Relaxed structures: In0.4375Ga0.5625As0.625P0.375/Al0.4375Ga0.5625As on GaAs(001)

Each layer is strained to the substrate's lattice, and an alloy is one quasirandom cell.

Bulk In0.4375Ga0.5625As0.625P0.375, strained in its (001) plane (10 As, 9 Ga, 7 In and 6 P atoms), relaxed in r2SCAN+rVV10:
32
Lattice="7.9917 0 0 0 7.9917 0 0 0 11.7324" pbc="T T T"
In 7.93 0.059 0.733
In 4.054 0.051 0.754
Ga 4.013 3.93 0.802
In 7.984 3.94 0.782
P 2.096 3.895 2.202
P 5.901 3.886 2.219
As 1.983 0.092 2.32
P 6.005 0.113 2.341
Ga 6.007 2.041 3.68
Ga 1.988 2.084 3.726
In 1.996 5.907 3.734
In 5.992 5.96 3.677
P 7.965 2.125 5.03
As 4.027 2.021 5.138
P 7.969 5.872 5.223
As 4.015 5.989 5.337
In 7.967 0.051 6.524
Ga 4.02 0.06 6.615
Ga 7.921 3.947 6.562
Ga 4.061 3.95 6.651
As 1.979 3.901 7.927
As 2.08 0.103 8.04
P 6.005 3.972 8.017
As 5.91 0.001 8.132
Ga 5.971 2.074 9.439
Ga 2.029 2.043 9.472
Ga 5.96 5.896 9.455
In 2.028 5.96 9.499
As 7.987 2.02 10.791
As 4.009 2.113 10.906
As 7.88 5.978 10.934
As 4.101 5.869 11.057

A superlattice of the two layers (10 Al, 37 As, 26 Ga, 12 In and 11 P atoms), relaxed in r2SCAN:
96
Lattice="7.9917 0 0 0 7.9917 0 0 0 34.5911" pbc="T T T"
In 4.026 0.034 0.795
In 7.96 0.039 0.755
Ga 3.997 3.944 0.789
In 0.005 3.955 0.782
P 2.098 3.896 2.216
P 5.898 3.908 2.198
P 6.011 0.102 2.334
As 1.979 0.096 2.373
Ga 6.006 2.048 3.66
Ga 1.987 2.096 3.749
In 5.991 5.962 3.686
In 1.997 5.899 3.755
P 7.955 2.131 5.033
As 4.036 2.026 5.139
P 7.965 5.872 5.233
As 4.019 5.99 5.346
In 7.964 0.055 6.528
Ga 4.024 0.064 6.618
Ga 7.915 3.948 6.568
Ga 4.064 3.95 6.653
As 1.98 3.902 7.925
As 2.083 0.104 8.042
P 6.003 3.972 8.019
As 5.909 0.001 8.139
Ga 5.969 2.077 9.44
Ga 2.034 2.047 9.47
Ga 5.957 5.89 9.456
In 2.031 5.958 9.502
As 7.987 2.024 10.78
As 4.012 2.124 10.91
As 7.877 5.974 10.929
As 4.105 5.855 11.064
In 7.921 0.063 12.445
In 4.066 0.05 12.465
In 7.981 3.936 12.508
Ga 4.02 3.924 12.564
P 2.079 3.89 13.944
As 1.987 0.092 14
P 5.922 3.875 13.981
P 6.006 0.119 14.062
Ga 6.022 2.019 15.443
Ga 1.972 2.051 15.435
In 1.98 5.933 15.434
In 6.013 5.974 15.404
P 0.003 2.028 16.809
As 3.995 2.011 16.846
As 4.005 5.987 17.015
P 7.983 5.978 16.976
Al 0.004 0.035 18.182
Al 7.988 3.969 18.222
Ga 3.992 0.044 18.31
Ga 4 3.956 18.332
As 1.963 0.029 19.666
As 6.026 0.028 19.659
As 1.97 3.971 19.68
As 6.021 3.971 19.687
Al 1.984 1.998 21.109
Ga 6.006 1.995 21.111
Ga 1.987 5.996 21.059
Ga 6.005 5.999 21.06
As 0.001 1.994 22.528
As 3.995 1.996 22.5
As 0 5.998 22.493
As 3.996 5.998 22.47
Ga 3.999 4.003 23.902
Ga 7.99 4.004 23.915
Ga 3.999 7.986 23.905
Al 7.991 7.984 23.918
As 2.001 3.998 25.327
As 5.992 3.996 25.329
As 1.999 7.991 25.321
As 5.993 7.99 25.324
Al 1.996 1.994 26.736
Al 5.995 1.993 26.742
Al 1.995 5.999 26.729
Ga 5.992 5.996 26.738
As 3.994 1.995 28.145
As 3.991 5.997 28.135
As 0.001 1.986 28.163
As 0.002 6.004 28.151
Ga 3.994 4.004 29.544
Al 0.003 4.004 29.55
Al -0.001 7.982 29.594
Ga 3.998 7.983 29.56
As 5.988 4.008 30.946
As 2.003 4.005 30.959
As 2.02 7.979 30.995
As 5.971 7.976 30.998
Al 2.026 2.012 32.367
Ga 5.962 2.021 32.359
Ga 2.028 5.975 32.416
Ga 5.961 5.965 32.413
As 7.99 2.005 33.687
As 3.995 2.083 33.804
As 7.988 5.985 33.77
As 3.997 5.897 33.889
